Relaxed crystal structures

GeSiSe3 (C2/m), relaxed in r2SCAN+rVV10:
{"group": "C2/m", "cell": {"a": 11.943, "b": 3.627, "c": 11.646, "beta": 91.08}, "sites": [["Ge", "4i", 0.101, 0, 0.1245], ["Si", "4i", 0.3911, 0, 0.296], ["Se", "4i", 0.1478, 0, 0.5868], ["Se", "4i", 0.312, 0, 0.1205], ["Se", "4i", 0.4155, 0, 0.7193]]}

Mg4GeSe5 (I4/m), relaxed in r2SCAN+rVV10:
{"group": "I4/m", "cell": {"a": 8.687, "c": 5.5}, "sites": [["Ge", "2a", 0, 0, 0], ["Mg", "8h", 0.2002, 0.3967, 0], ["Se", "2b", 0, 0, 0.5], ["Se", "8h", 0.305, 0.1021, 0]]}

Ca4GeSe5 (I4), relaxed in r2SCAN+rVV10:
{"group": "I4", "cell": {"a": 9.286, "c": 5.893}, "sites": [["Ge", "2a", 0, 0, 0.033], ["Ca", "8c", 0.1996, 0.3992, 0.0005], ["Se", "2a", 0, 0, 0.4656], ["Se", "8c", 0.2963, 0.0987, 0.0017]]}

Mg2GeSe3 (Imm2), relaxed in r2SCAN+rVV10:
{"group": "Imm2", "cell": {"a": 3.908, "b": 11.716, "c": 5.531}, "sites": [["Ge", "2a", 0, 0, 0.018], ["Mg", "4d", 0, 0.3343, 0.0071], ["Se", "2a", 0, 0, 0.4929], ["Se", "4d", 0, 0.3284, 0.505]]}

Li2GeSe3 (Cmc21), relaxed in r2SCAN+rVV10:
{"group": "Cmc2_1", "cell": {"a": 12.263, "b": 7.089, "c": 6.482}, "sites": [["Li", "8b", 0.1663, 0.348, 0.98], ["Ge", "4a", 0, 0.165, 0.4633], ["Se", "8b", 0.1591, 0.3119, 0.3654], ["Se", "4a", 0, 0.1573, 0.8427]]}

Mg3GeSe4 (Cmmm), relaxed in r2SCAN:
{"group": "Cmmm", "cell": {"a": 11.057, "b": 7.823, "c": 3.912}, "sites": [["Ge", "2a", 0, 0, 0], ["Mg", "2b", 0.5, 0, 0], ["Mg", "4f", 0.25, 0.25, 0.5], ["Se", "4g", 0.253, 0, 0], ["Se", "4j", 0, 0.2564, 0.5]]}

Li2GeSe3 (Imm2), relaxed in r2SCAN+rVV10:
{"group": "Imm2", "cell": {"a": 3.898, "b": 12.041, "c": 5.92}, "sites": [["Ge", "2a", 0, 0, 0], ["Li", "4d", 0, 0.3339, 0.038], ["Se", "2b", 0, 0.5, 0.7589], ["Se", "4d", 0, 0.1624, 0.7959]]}

Li2GeSe3 (Cmc21), relaxed in r2SCAN+rVV10:
{"group": "Cmc2_1", "cell": {"a": 3.897, "b": 21.527, "c": 6.652}, "sites": [["Ge", "4a", 0, 0.8819, 0], ["Li", "4a", 0, 0.5573, 0.024], ["Li", "4a", 0, 0.2242, 0.0153], ["Se", "4a", 0, 0.4416, 0.13], ["Se", "4a", 0, 0.1147, 0.1533], ["Se", "4a", 0, 0.7853, 0.1398]]}

Li2GeSe3 (Amm2), relaxed in r2SCAN:
{"group": "Amm2", "cell": {"a": 3.784, "b": 11.345, "c": 6.167}, "sites": [["Li", "4d", 0, 0.1974, 0], ["Ge", "2b", 0.5, 0, 0.5003], ["Se", "2a", 0, 0, 0.2441], ["Se", "4e", 0.5, 0.1715, 0.7029]]}

Li2GeSe3 (Pmmn), relaxed in r2SCAN:
{"group": "Pmmn", "origin": 2, "cell": {"a": 3.923, "b": 13.305, "c": 5.838}, "sites": [["Ge", "2a", 0.25, 0.25, 0.8071], ["Li", "4e", 0.25, 0.5942, 0.6645], ["Se", "2b", 0.25, 0.75, 0.9305], ["Se", "4e", 0.25, 0.3977, 0.6035]]}

MgGeSe3 (Pm), relaxed in r2SCAN:
{"group": "Pm", "cell": {"a": 6.484, "b": 3.808, "c": 5.915, "beta": 118.46}, "sites": [["Mg", "1a", 0.41, 0, 0.195], ["Ge", "1b", 0.0016, 0.5, 0.4736], ["Se", "1a", -0.0083, 0, 0.2033], ["Se", "1b", 0.3467, 0.5, 0.861], ["Se", "1b", 0.6702, 0.5, 0.5304]]}

MgGeSe3 (C2/m), relaxed in r2SCAN:
{"group": "C2/m", "cell": {"a": 17.309, "b": 3.863, "c": 7.473, "beta": 100.81}, "sites": [["Ge", "4i", 0.0956, 0, 0.8031], ["Mg", "4i", 0.3439, 0, 0.6826], ["Se", "4i", 0.1732, 0, 0.0911], ["Se", "4i", 0.1752, 0, 0.5762], ["Se", "4i", 0.4907, 0, 0.2478]]}

MgGeSe3 (Pm), relaxed in r2SCAN+rVV10:
{"group": "Pm", "cell": {"a": 6.438, "b": 3.786, "c": 5.82, "beta": 118.65}, "sites": [["Mg", "1a", 0.41, 0, 0.195], ["Ge", "1b", -0.0005, 0.5, 0.4661], ["Se", "1a", -0.016, 0, 0.1879], ["Se", "1b", 0.3518, 0.5, 0.8561], ["Se", "1b", 0.6733, 0.5, 0.5375]]}

Li2GeSe3 (Amm2), relaxed in r2SCAN+rVV10:
{"group": "Amm2", "cell": {"a": 3.768, "b": 11.267, "c": 6.114}, "sites": [["Li", "4d", 0, 0.1981, 0], ["Ge", "2b", 0.5, 0, 0.498], ["Se", "2a", 0, 0, 0.2394], ["Se", "4e", 0.5, 0.1719, 0.7039]]}

Li2GeSe3 (Cc), relaxed in r2SCAN+rVV10:
{"group": "Cc", "cell": {"a": 12.359, "b": 7.045, "c": 7.448, "beta": 120.89}, "sites": [["Li", "4a", 0, 0.0586, 0], ["Li", "4a", 0.1775, 0.414, 0.5749], ["Ge", "4a", 0.3217, 0.0755, 0.0316], ["Se", "4a", 0.1409, 0.1041, 0.3957], ["Se", "4a", 0.302, 0.3965, 0.9599], ["Se", "4a", 0.4551, 0.0659, 0.4143]]}

Li2GeSe3 (Cc), relaxed in r2SCAN+rVV10:
{"group": "Cc", "cell": {"a": 6.866, "b": 12.487, "c": 6.74, "beta": 104.4}, "sites": [["Ge", "4a", 0, 0.9173, 0], ["Li", "4a", 0.9845, 0.2482, 0.9791], ["Li", "4a", 0.9618, 0.5935, 0.9653], ["Se", "4a", 0.8615, 0.0743, 0.1289], ["Se", "4a", 0.3458, 0.919, 0.0798], ["Se", "4a", 0.8574, 0.7664, 0.1029]]}
